Relaxed structures from a DFT study of Ir(CH2CHCH2)(CO)3 adsorbed on Si-terminated IrSi(011) (axes b < a < c)

They can include metastable forms and reference structures, such as a clean host or a free molecule. Learned potentials proposed many of the starting structures, and made any amorphous part.

A slab (C6H5Ir49O3Si48), relaxed in rev-vdW-DF2 with the first 48 atoms held:
111
Lattice="13.176 0 0 -5.5698 11.9409 0 0 0 25" pbc="T T F"
Si 6.923 2.416 6
Si -0.296 2.818 6
Si 2.237 5.401 6
Si 8.194 5.803 6
Si -2.449 8.386 6
Si 3.507 8.788 6
Si 6.04 11.371 6
Si -1.179 11.774 6
Ir 0.398 0.6 6.788
Ir 4.62 2.107 6.788
Ir 8.888 3.585 6.788
Ir -0.066 5.092 6.788
Ir 4.201 6.571 6.788
Ir 8.423 8.078 6.788
Ir -0.485 9.556 6.788
Ir 3.737 11.063 6.788
Ir 6.696 0.194 7.05
Ir 10.963 1.672 7.05
Ir 2.009 3.179 7.05
Ir 6.277 4.657 7.05
Ir -2.677 6.164 7.05
Ir 1.59 7.643 7.05
Ir 5.812 9.15 7.05
Ir -3.096 10.628 7.05
Si 2.703 0.961 7.837
Si 8.66 1.364 7.837
Si 11.193 3.947 7.837
Si 3.973 4.349 7.837
Si 6.506 6.932 7.837
Si -0.713 7.334 7.837
Si 1.82 9.917 7.837
Si 7.777 10.319 7.837
Si 12.434 0.724 8.916
Si 5.215 1.126 8.916
Si 7.747 3.709 8.916
Si 0.528 4.111 8.916
Si 3.061 6.694 8.916
Si 9.018 7.096 8.916
Si -1.625 9.68 8.916
Si 4.331 10.082 8.916
Ir 10.131 0.415 9.704
Ir 1.222 1.894 9.704
Ir 5.444 3.401 9.704
Ir 9.712 4.879 9.704
Ir 0.758 6.386 9.704
Ir 5.025 7.864 9.704
Ir -3.929 9.371 9.704
Ir 0.339 10.849 9.704
Ir 7.519 1.5 9.906
Ir 2.831 4.48 9.929
Ir 7.122 5.958 9.886
Ir -1.855 7.488 9.908
Ir 2.425 8.943 9.906
Ir 6.636 10.448 9.91
Ir -2.264 11.921 9.908
Ir -1.355 3.017 9.976
Si 3.53 2.261 10.728
Si 9.493 2.651 10.719
Si -1.205 5.311 10.714
Si 4.837 5.629 10.679
Si 7.317 8.233 10.741
Si 0.129 8.62 10.746
Si 2.623 11.222 10.727
Si -4.541 11.571 10.737
Si 0.081 1.993 11.827
Si 1.389 5.437 11.837
Si 6.066 2.463 11.928
Si 8.597 5.086 11.876
Si 3.89 8.065 11.879
Si -3.25 8.417 11.896
Si -0.813 11.044 11.893
Si 5.229 11.374 11.882
Ir 10.924 1.771 12.53
Ir 2.124 3.202 12.53
Ir 6.271 4.799 12.482
Ir 6.814 0.237 12.553
Ir -2.498 6.18 12.604
Ir 1.574 7.761 12.556
Ir 5.941 9.166 12.593
Ir -3.113 10.763 12.613
Ir -0.515 4.13 12.749
Ir 3.639 5.781 12.673
Ir 4.154 1.29 12.752
Ir 8.332 2.836 12.765
Ir 7.989 7.256 12.783
Ir -1.022 8.8 12.809
Ir 3.275 10.24 12.776
Ir 7.462 11.758 12.764
Si 9.062 0.586 13.388
Si 10.3 3.982 13.433
Si 5.617 6.927 13.388
Si 8.197 9.53 13.425
Si 0.954 9.958 13.411
Si 1.802 1.039 13.498
Si -0.308 6.591 13.508
Si 4.393 3.589 13.594
C 0.276 4.456 14.533
O 0.237 5.667 15
H 2.695 5.246 15.203
Ir 1.283 2.829 15.34
C 4.32 3.81 15.501
C 2.936 4.341 15.776
H 5.083 4.559 15.779
C -0.381 2.066 15.869
H 4.544 2.879 16.042
C 2.334 1.444 16.167
O 11.794 1.658 16.269
O 2.939 0.691 16.796
C 2.153 4.138 16.936
H 1.404 4.885 17.205
H 2.528 3.53 17.762

A slab (C6H5Ir49O3Si48), relaxed in rev-vdW-DF2 with the first 48 atoms held:
111
Lattice="13.176 0 0 -5.5698 11.9409 0 0 0 25" pbc="T T F"
Si 6.923 2.416 6
Si -0.296 2.818 6
Si 2.237 5.401 6
Si 8.194 5.803 6
Si -2.449 8.386 6
Si 3.507 8.788 6
Si 6.04 11.371 6
Si -1.179 11.774 6
Ir 0.398 0.6 6.788
Ir 4.62 2.107 6.788
Ir 8.888 3.585 6.788
Ir -0.066 5.092 6.788
Ir 4.201 6.571 6.788
Ir 8.423 8.078 6.788
Ir -0.485 9.556 6.788
Ir 3.737 11.063 6.788
Ir 6.696 0.194 7.05
Ir 10.963 1.672 7.05
Ir 2.009 3.179 7.05
Ir 6.277 4.657 7.05
Ir -2.677 6.164 7.05
Ir 1.59 7.643 7.05
Ir 5.812 9.15 7.05
Ir -3.096 10.628 7.05
Si 2.703 0.961 7.837
Si 8.66 1.364 7.837
Si 11.193 3.947 7.837
Si 3.973 4.349 7.837
Si 6.506 6.932 7.837
Si -0.713 7.334 7.837
Si 1.82 9.917 7.837
Si 7.777 10.319 7.837
Si 12.434 0.724 8.916
Si 5.215 1.126 8.916
Si 7.747 3.709 8.916
Si 0.528 4.111 8.916
Si 3.061 6.694 8.916
Si 9.018 7.096 8.916
Si -1.625 9.68 8.916
Si 4.331 10.082 8.916
Ir 10.131 0.415 9.704
Ir 1.222 1.894 9.704
Ir 5.444 3.401 9.704
Ir 9.712 4.879 9.704
Ir 0.758 6.386 9.704
Ir 5.025 7.864 9.704
Ir -3.929 9.371 9.704
Ir 0.339 10.849 9.704
Ir 7.522 1.506 9.895
Ir 2.836 4.486 9.902
Ir 7.116 5.959 9.913
Ir -1.854 7.479 9.881
Ir 2.42 8.928 9.895
Ir 6.638 10.474 9.902
Ir -2.266 11.927 9.919
Ir 11.776 2.951 9.993
Si 3.523 2.269 10.726
Si -1.181 5.275 10.681
Si 4.824 5.624 10.736
Si 7.316 8.249 10.716
Si 0.123 8.618 10.735
Si 2.638 11.233 10.676
Si -4.56 11.598 10.749
Si 9.478 2.64 10.763
Si 0.064 2.091 11.892
Si 6.18 2.483 11.884
Si 8.604 5.061 11.892
Si 1.458 5.461 11.875
Si 3.903 8.053 11.861
Si -3.245 8.483 11.865
Si -0.801 11.07 11.884
Si 5.213 11.543 11.941
Ir 6.843 0.241 12.49
Ir 2.152 3.242 12.541
Ir -2.521 6.281 12.494
Ir 5.949 9.236 12.527
Ir 6.304 4.807 12.578
Ir 1.59 7.78 12.566
Ir -3.091 10.789 12.613
Ir -0.517 4.29 12.697
Ir 3.3 10.236 12.66
Ir 4.203 1.333 12.78
Ir 3.695 5.839 12.804
Ir 7.99 7.284 12.761
Ir -1.004 8.837 12.798
Ir 7.501 11.807 12.823
Ir 8.421 2.787 12.87
Ir 11.037 1.771 13.123
Si 1.877 1.043 13.41
Si 4.417 3.602 13.398
Si -0.292 6.57 13.391
Si 5.672 7.02 13.394
Si 8.198 9.553 13.403
Si 0.992 9.987 13.381
Si 10.374 4.171 13.47
Si 8.959 0.479 13.712
C 11.484 1.588 15.001
Ir 9.886 3.143 15.511
C 8.931 0.064 15.584
H 2.561 11.26 15.719
O 12.161 0.998 15.775
C 8.363 4.23 15.851
H 4.317 11.534 15.863
O 7.5 4.918 16.186
C 8.639 1.274 16.399
H 7.603 1.627 16.363
C 11.257 4.076 16.428
O -1.149 4.713 17.001
C 9.482 1.793 17.375
H 10.422 1.291 17.608
H 9.096 2.48 18.129

A slab (C6H5Ir49O3Si48), relaxed in rev-vdW-DF2 with the first 48 atoms held:
111
Lattice="13.176 0 0 -5.5698 11.9409 0 0 0 25" pbc="T T F"
Si 6.923 2.416 6
Si -0.296 2.818 6
Si 2.237 5.401 6
Si 8.194 5.803 6
Si -2.449 8.386 6
Si 3.507 8.788 6
Si 6.04 11.371 6
Si -1.179 11.774 6
Ir 0.398 0.6 6.788
Ir 4.62 2.107 6.788
Ir 8.888 3.585 6.788
Ir -0.066 5.092 6.788
Ir 4.201 6.571 6.788
Ir 8.423 8.078 6.788
Ir -0.485 9.556 6.788
Ir 3.737 11.063 6.788
Ir 6.696 0.194 7.05
Ir 10.963 1.672 7.05
Ir 2.009 3.179 7.05
Ir 6.277 4.657 7.05
Ir -2.677 6.164 7.05
Ir 1.59 7.643 7.05
Ir 5.812 9.15 7.05
Ir -3.096 10.628 7.05
Si 2.703 0.961 7.837
Si 8.66 1.364 7.837
Si 11.193 3.947 7.837
Si 3.973 4.349 7.837
Si 6.506 6.932 7.837
Si -0.713 7.334 7.837
Si 1.82 9.917 7.837
Si 7.777 10.319 7.837
Si 12.434 0.724 8.916
Si 5.215 1.126 8.916
Si 7.747 3.709 8.916
Si 0.528 4.111 8.916
Si 3.061 6.694 8.916
Si 9.018 7.096 8.916
Si -1.625 9.68 8.916
Si 4.331 10.082 8.916
Ir 10.131 0.415 9.704
Ir 1.222 1.894 9.704
Ir 5.444 3.401 9.704
Ir 9.712 4.879 9.704
Ir 0.758 6.386 9.704
Ir 5.025 7.864 9.704
Ir -3.929 9.371 9.704
Ir 0.339 10.849 9.704
Ir -1.379 2.973 9.914
Ir 2.836 4.489 9.908
Ir 7.117 5.963 9.916
Ir -1.834 7.496 9.937
Ir 2.418 8.942 9.894
Ir 6.642 10.455 9.911
Ir 3.315 0.001 10.039
Ir 7.524 1.489 9.999
Si 3.508 2.299 10.744
Si 9.532 2.648 10.735
Si -1.183 5.263 10.744
Si 4.823 5.638 10.719
Si 7.32 8.242 10.718
Si 0.125 8.647 10.743
Si 2.619 11.212 10.734
Si -4.562 11.6 10.74
Si 0.088 2.143 11.844
Si 3.893 8.099 11.84
Si 5.274 11.463 11.848
Si 6.141 2.473 11.888
Si 8.61 5.117 11.882
Si 1.422 5.436 11.863
Si -3.239 8.496 11.888
Si -0.74 11.071 11.85
Ir 1.586 7.76 12.47
Ir 11.006 1.835 12.616
Ir 2.15 3.257 12.577
Ir 6.285 4.804 12.572
Ir -2.525 6.277 12.607
Ir 5.914 9.235 12.551
Ir 6.789 0.326 12.841
Ir 8.396 2.86 12.77
Ir -0.506 4.321 12.803
Ir 3.675 5.863 12.766
Ir 7.969 7.302 12.779
Ir 3.275 10.287 12.774
Ir 7.503 11.802 12.812
Ir -0.964 8.867 12.855
Ir 4.116 1.31 12.959
Ir -3.053 10.718 12.962
Si 9.179 0.6 13.404
Si 4.375 3.676 13.368
Si 10.341 4.043 13.417
Si -0.27 6.596 13.437
Si 5.639 7.015 13.391
Si 8.108 9.555 13.409
Si 1.722 1.137 13.462
Si 1.25 9.61 13.892
Ir -0.727 11.177 14.607
C 6.634 0.405 14.818
C -2.62 10.372 14.896
C 4.174 1.158 15.029
O 7.179 0.858 15.769
C 1.403 9.401 15.79
O -3.174 9.902 15.841
O 3.957 1.811 15.988
H 1.724 8.386 16.066
H -0.721 8.848 16.11
C -0.03 9.697 16.151
H 2.104 10.132 16.218
C -0.484 10.875 16.778
H -1.474 10.879 17.235
H 0.229 11.604 17.164
